Relaxed point defects in Y2ScPt2 (R-3)

Each is one defect in a periodic cell, named by the atoms that it adds and removes. Nearby atoms may have rearranged, and its site needn't be the most stable one. Unless it was free, the lattice is the bulk crystal's, which may come from another functional.

One interstitial H atom (HPt18Sc9Y18), relaxed in r2SCAN with the lattice free:
46
Lattice="-8.4565 0 0 4.2282 7.3235 0 0 0 -16.6327" pbc="T T T"
Sc -4.227 2.437 -16.317
Pt 1.585 2.942 -15.52
Pt -2.468 4.474 -15.52
Pt 0.885 7.218 -15.52
Y -1.058 1.93 -15.138
Y 3.083 5.435 -15.138
Y -2.023 7.269 -15.138
Sc 0.001 4.878 -13.908
Y -3.169 0.502 -12.68
Y -6.432 2.487 -12.68
Y -3.081 4.321 -12.68
Pt -0.884 2.538 -12.297
Pt 2.469 5.282 -12.297
Pt -1.583 6.814 -12.297
Sc -4.227 7.319 -11.501
Sc 0.001 4.878 -10.736
Pt 0.889 2.333 -9.942
Pt -2.648 5.381 -9.942
Pt 1.761 6.92 -9.942
Y -5.365 0.554 -9.573
Y -2.028 2.393 -9.573
Y -5.289 4.364 -9.573
Sc -4.227 7.319 -8.326
Y 1.014 2.994 -7.111
Y -2.137 4.942 -7.111
Y 1.126 6.697 -7.111
Pt -6.014 0.423 -6.759
Pt -1.59 1.897 -6.759
Pt -5.079 4.991 -6.759
Sc -4.227 2.437 -6.032
H 0.001 4.878 -5.589
Sc -4.227 7.319 -5.155
Pt -2.637 0.536 -4.426
Pt -6.669 2.01 -4.426
Pt -3.376 4.765 -4.426
Y -1.123 3.06 -4.075
Y 2.137 4.814 -4.075
Y -1.012 6.761 -4.075
Sc -4.227 2.437 -2.86
Y -2.199 0.04 -1.612
Y -7.318 1.879 -1.612
Y -3.165 5.392 -1.612
Pt -5.116 0.1 -1.243
Pt -1.759 2.836 -1.243
Pt -5.807 4.375 -1.243
Sc 0.001 4.878 -0.448
